Relaxed surfaces of Y2B4C (Pbam)

Miller indices refer to the conventional cell with roughly a = 13.4 Å, b = 6.1 Å, c = 3.8 Å. A slab's termination, or an adsorbate's site, needn't be the most stable one. Unless it was free, the lattice is the bulk crystal's, which may come from another functional.

A (100) slab (16 B, 4 C and 8 Y atoms), relaxed in r2SCAN:
28
Lattice="3.842 0 0 0 6.3561 0 0 0 27.5924" pbc="T T F"
Y 0 1.209 7.892
C 1.921 4.385 7.979
B 1.921 5.807 8.2
B 1.921 2.977 8.258
Y 0 4.388 9.516
B 1.921 0.248 9.745
B 1.921 2.156 9.781
B 1.921 5.452 11.182
B 1.921 3.3 11.269
Y 0 1.237 11.443
Y 0 4.444 12.81
B 1.921 6.077 12.76
B 1.921 2.653 13.016
C 1.921 1.14 13.358
C 1.921 5.216 14.235
B 1.921 3.703 14.577
B 1.921 0.279 14.832
Y 0 1.912 14.783
Y 0 5.119 16.15
B 1.921 3.056 16.323
B 1.921 0.904 16.411
B 1.921 4.2 17.811
B 1.921 6.108 17.848
Y 0 1.968 18.076
B 1.921 3.379 19.334
B 1.921 0.549 19.392
C 1.921 1.972 19.613
Y 0 5.147 19.7

A (411) slab (80 B, 20 C and 40 Y atoms), relaxed in r2SCAN:
140
Lattice="7.4271 0 0 0.5226 18.629 0 0 0 26.3034" pbc="T T F"
Y 6.195 18.596 7.974
B 0.603 0.496 8.172
B 2.094 12.61 8.212
B 4.456 16.663 8.232
B 6.079 2.691 8.308
Y 2.864 9.101 8.276
B 5.34 9.687 8.341
C 3.173 11.718 8.264
Y 6.996 11.832 8.303
Y 4.352 14.001 8.313
B 7.057 14.527 8.334
C 7.349 1.929 8.39
B 1.209 7.021 8.406
Y 3.607 2.394 8.474
Y 1.661 16.498 8.534
C 2.026 0.434 8.552
Y 0.923 4.399 8.562
B 3.832 4.992 8.648
B 6.121 15.978 8.625
Y 5.697 6.938 8.743
B 4.486 11.178 8.85
B 1.235 13.891 8.815
C 6.695 9.396 8.926
B 3.818 18.237 8.904
B 2.861 6.4 9.023
B 0.526 8.448 9.007
B 5.466 4.187 9.071
B 1.283 1.815 9.219
B 6.804 16.995 9.896
B 7.464 10.183 10.217
B 4.188 0.416 10.336
C 1.278 9.266 10.339
B 5.139 12.2 10.322
B 2.407 14.476 10.281
B 6.53 4.798 10.49
B 3.442 7.432 10.464
Y 2.284 11.643 10.629
C 6.039 18.303 10.622
B 1.818 2.648 10.664
Y 4.421 16.358 10.687
Y 6.376 2.074 10.852
Y 0.923 6.772 10.874
Y 5.049 9.533 10.851
B 4.148 13.646 10.935
Y 7.02 14.192 10.887
C 0.515 16.752 10.907
Y 1.644 0.009 11.008
Y 3.656 4.633 11.11
B 2.547 8.921 11.143
B 6.84 11.531 11.112
C 4.747 7.114 11.248
B 1.827 15.963 11.233
B 3.55 1.859 11.318
B 0.852 4.109 11.28
B 5.965 6.176 11.354
B 7.195 18.099 11.641
B 4.713 14.486 12.322
B 5.465 7.838 12.633
B 0.397 12.147 12.592
C 6.69 6.911 12.724
B 3.117 9.896 12.662
B 2.7 16.68 12.724
B 4.524 2.476 12.774
B 1.436 5.08 12.781
Y 0.316 9.358 12.909
Y 2.322 13.989 12.935
B 7.261 0.346 13.01
Y 3.071 7.223 13.135
C 3.994 15.872 13.054
Y 4.907 18.424 13.144
Y 6.344 4.442 13.169
Y 5.03 11.87 13.159
C 5.943 14.422 13.249
B 2.154 11.319 13.294
Y 1.671 2.308 13.394
Y 7.615 16.305 13.368
B 0.551 6.585 13.522
B 4.891 9.189 13.53
B 6.298 1.769 13.641
C 2.725 4.755 13.579
B 7.238 13.615 13.579
B 3.949 3.827 13.671
B 2.113 18.147 13.712
B 5.225 15.808 13.981
B 2.742 12.195 14.662
B 3.45 5.489 14.95
B 1.135 7.556 15.023
B 5.865 9.806 14.986
C 4.667 4.551 15.055
B 0.683 14.331 15.071
B 2.574 0.134 15.191
B 6.867 2.744 15.161
Y 5.759 7.032 15.193
Y 0.343 11.656 15.296
Y 1.065 4.893 15.43
C 1.995 13.543 15.397
Y 2.917 16.102 15.417
B 5.789 16.648 15.369
Y 4.365 2.132 15.453
Y 3.038 9.591 15.451
B 7.597 9.017 15.64
Y 5.516 13.936 15.616
Y 7.13 0.023 15.674
C 3.898 11.992 15.681
B 5.973 4.233 15.84
B 2.884 6.867 15.813
C 0.709 2.399 15.965
B 5.227 11.249 15.968
B 7.53 15.819 16.023
B 4.799 18.094 15.981
B 1.951 1.482 16.086
B 3.133 13.299 16.408
B 0.705 9.85 17.084
B 3.949 7.479 17.232
B 1.462 3.217 17.297
B 6.554 5.265 17.28
C 2.72 2.269 17.377
B 6.12 12.057 17.399
B 4.929 0.487 17.454
B 1.275 16.404 17.488
Y 3.717 4.727 17.56
B 5.583 6.673 17.656
Y 1.064 7.266 17.741
B 3.816 14.317 17.678
Y 5.808 9.271 17.83
C 7.389 11.231 17.752
Y 0.849 13.796 17.77
B 0.778 4.644 17.897
C 2.065 9.736 17.913
B 4.074 1.978 17.963
Y 6.55 2.564 18.028
B 3.335 8.975 17.996
B 2.881 15.767 17.969
Y 5.585 16.293 17.99
Y 2.941 18.463 18
C 6.764 18.576 18.039
B 1.384 11.169 18.131
B 5.482 13.631 18.072
B 7.843 17.684 18.091
Y 3.742 11.698 18.33

A (021) slab (80 B, 20 C and 40 Y atoms), relaxed in r2SCAN:
140
Lattice="9.9721 0 0 0 13.1935 0 0 0 27.794" pbc="T T F"
B 4.477 2.433 7.81
B 9.463 4.164 7.81
B 4.405 0.815 7.946
B 9.141 2.597 7.925
B 4.155 3.999 7.925
B 9.391 5.782 7.946
Y 6.907 1.073 7.954
Y 1.92 5.523 7.954
Y 1.773 2.395 8.302
Y 6.759 4.202 8.302
B 9.523 1.073 8.391
B 4.537 5.524 8.391
C 0.048 6.873 8.631
C 5.034 12.917 8.631
C 0.571 0.483 9.386
C 5.557 6.114 9.386
B 1.047 7.312 9.732
Y 3.717 7.68 9.694
B 5.927 9.226 9.733
B 0.941 10.564 9.733
Y 8.703 12.111 9.694
B 6.033 12.478 9.732
B 6.219 7.577 9.941
B 1.233 12.214 9.941
Y 8.69 8.775 9.952
Y 3.704 11.016 9.952
B 6.537 2.466 10.327
B 1.551 4.131 10.327
Y 4.163 1.117 10.439
Y 9.149 5.48 10.439
B 1.592 9.173 10.397
B 6.578 10.617 10.397
B 1.593 1.043 10.465
B 6.579 5.553 10.465
B 6.821 0.787 10.627
B 1.835 5.81 10.627
Y 9.121 2.279 10.681
Y 4.135 4.318 10.681
B 2.083 2.653 11.043
B 7.069 3.944 11.043
C 7.17 6.977 11.053
C 2.184 12.813 11.053
C 7.861 0.35 11.702
C 2.875 6.246 11.702
B 2.923 9.235 11.867
B 7.909 10.555 11.867
B 8.176 7.328 12.209
B 3.19 12.462 12.209
B 3.411 7.663 12.332
B 8.397 12.127 12.332
Y 0.848 7.538 12.365
Y 5.784 8.891 12.403
Y 0.798 10.899 12.403
Y 5.834 12.252 12.365
B 3.396 2.512 12.607
B 8.382 4.085 12.607
B 8.599 9.079 12.719
B 3.613 10.711 12.719
B 8.63 0.991 12.926
B 3.644 5.605 12.926
Y 1.199 0.962 12.956
Y 6.203 2.318 13.024
Y 1.217 4.278 13.024
Y 6.185 5.634 12.956
B 3.845 0.797 13.074
B 8.831 5.8 13.074
B 9.06 2.595 13.443
B 4.074 4.002 13.443
C 4.21 7.057 13.549
C 9.196 12.733 13.549
C 4.827 0.46 14.245
C 9.813 6.137 14.245
B 9.95 9.191 14.351
B 4.964 10.599 14.351
B 5.193 7.394 14.72
B 0.207 12.397 14.72
Y 7.839 7.559 14.838
Y 2.834 8.915 14.77
Y 7.82 10.875 14.77
Y 2.853 12.231 14.838
B 0.407 7.588 14.868
B 5.393 12.202 14.868
B 0.439 2.482 15.075
B 5.425 4.115 15.075
B 5.642 9.109 15.187
B 0.656 10.682 15.187
Y 8.19 0.942 15.429
Y 3.253 2.294 15.391
Y 8.239 4.302 15.391
Y 3.204 5.655 15.429
B 5.627 1.066 15.462
B 0.64 5.531 15.462
B 0.861 0.731 15.585
B 5.848 5.865 15.585
B 6.115 2.638 15.927
B 1.129 3.959 15.927
C 1.176 6.947 16.092
C 6.162 12.843 16.092
C 1.867 0.38 16.741
C 6.853 6.216 16.741
B 6.955 9.25 16.751
B 1.969 10.541 16.751
Y 9.888 8.875 17.113
Y 4.902 10.915 17.113
B 2.217 7.384 17.167
B 7.203 12.407 17.167
B 7.445 7.64 17.329
B 2.459 12.15 17.329
B 7.446 2.576 17.397
B 2.46 4.02 17.397
Y 4.874 7.714 17.355
Y 9.86 12.077 17.355
B 2.5 9.063 17.467
B 7.486 10.727 17.467
Y 0.347 2.178 17.842
Y 5.333 4.419 17.842
B 2.819 0.98 17.853
B 7.805 5.617 17.853
B 7.991 0.715 18.062
Y 5.321 1.083 18.1
B 3.111 2.629 18.061
B 8.097 3.968 18.061
Y 0.335 5.514 18.1
B 3.005 5.882 18.062
C 8.467 7.08 18.408
C 3.481 12.711 18.408
C 8.99 0.277 19.163
C 4.004 6.32 19.163
B 9.487 7.67 19.403
B 4.5 12.121 19.403
Y 7.264 8.991 19.492
Y 2.278 10.799 19.492
B 4.632 7.411 19.848
Y 2.131 7.67 19.84
Y 7.117 12.12 19.84
B 9.618 12.379 19.848
B 9.869 9.194 19.869
B 4.883 10.596 19.869
B 4.561 9.03 19.984
B 9.547 10.761 19.984
